Relaxed point defects in Ta3Al2C (P4132)

Each is one defect in a periodic cell, named by the atoms that it adds and removes. Nearby atoms may have rearranged, and its site needn't be the most stable one. Unless it was free, the lattice is the bulk crystal's, which may come from another functional.

One interstitial C atom (Al32C17Ta48), relaxed in r2SCAN with the lattice free:
97
Lattice="-7.0965 -7.0502 -7.0637 -7.0831 -7.0486 7.0486 -7.0965 7.0637 7.0502" pbc="T T T"
Ta -8.523 -7.389 -4.412
Ta -6.212 -5.606 -3.858
Ta -9.754 -4.984 -3.243
C -7.984 -6.18 -2.667
Ta -5.038 -3.208 -2.671
Ta -7.431 -4.423 -1.46
Al -11.899 -5.794 -1.288
C -13.295 -9.683 -0.893
Ta -9.188 -6.745 -0.905
C -13.224 -2.665 -0.924
C -6.283 -2.664 -0.924
Al -10.125 -4.026 -0.515
Ta -11.511 -8.497 -0.338
Ta -11.51 -1.436 -0.33
Ta -4.628 -1.415 -0.33
C -2.657 -1.91 -0.156
Ta -7.997 -2.071 0.304
Al -13.677 -6.552 0.471
Ta -12.725 -10.887 0.864
C -9.734 -7.935 0.87
Ta -12.679 -3.873 0.865
Ta -5.665 -3.85 0.875
C -9.754 -0.865 0.876
C -2.657 -0.862 0.892
Al -15.432 -4.785 1.234
Al -8.368 -4.797 1.259
Ta -10.948 -6.177 1.435
Ta -10.955 0.902 1.444
Ta -3.888 0.898 1.415
Ta -10.315 -9.697 2.058
Ta -3.217 -2.692 2.053
Ta -10.308 -2.638 2.074
Al -12.914 -8.318 2.238
Al -12.878 -1.252 2.263
Al -5.833 -1.259 2.255
Ta -15.643 -7.354 2.612
C -11.51 -4.409 2.642
C -4.448 -4.401 2.649
Ta -8.553 -0.297 2.643
C -11.531 2.653 2.643
Ta -8.55 -7.381 2.667
Al -14.691 -10.078 2.996
Al -14.67 -3.02 3.016
Al -7.597 -3.023 3.019
Ta -13.295 -5.601 3.189
Ta -6.199 -5.607 3.196
Ta -6.199 1.451 3.198
Ta -16.844 -4.951 3.818
Ta -9.746 -4.971 3.838
Ta -9.754 2.123 3.864
Al -11.159 -7.555 4.005
Al -11.127 -0.483 4.022
Al -4.042 -0.509 4.008
C -7.95 -6.154 4.402
C -15.081 -6.147 4.38
Ta -12.082 -3.204 4.403
Ta -4.993 -3.205 4.407
C -7.976 0.903 4.394
Ta -4.98 3.849 4.382
Al -16.466 -9.305 4.763
Al -16.457 -2.253 4.762
Al -9.362 -2.252 4.781
Ta -13.911 -7.924 4.916
Ta -13.864 -0.866 4.959
Ta -6.769 -0.875 4.966
Ta -14.509 -4.387 5.586
Ta -7.404 -4.396 5.597
Ta -7.373 2.638 5.597
Al -18.994 -5.77 5.766
Al -11.921 -5.773 5.769
Al -11.917 1.282 5.778
Ta -9.18 -6.75 6.11
Ta -16.283 -6.716 6.151
C -13.295 -2.634 6.155
Ta -9.179 0.319 6.156
Al -17.229 -4.008 6.537
Al -10.134 -4.028 6.536
Al -10.148 3.033 6.543
Ta -11.525 -1.437 6.721
Ta -15.065 -2.069 7.352
Ta -7.983 -2.077 7.356
Ta -7.783 4.979 7.389
Al -20.758 -6.535 7.531
Al -13.712 -6.526 7.538
Al -13.688 0.507 7.538
Ta -12.727 -3.831 7.923
C -9.76 -0.869 7.917
Al -15.464 -4.768 8.306
Al -8.356 -4.795 8.293
Ta -10.944 0.928 8.472
Ta -10.306 -2.644 9.108
Al -12.903 -1.251 9.296
C -11.51 -4.406 9.672
Al -14.674 -3.011 10.071
Al -11.126 -0.48 11.056
Al -16.442 -2.247 11.822
Ta -13.829 -0.864 12.003
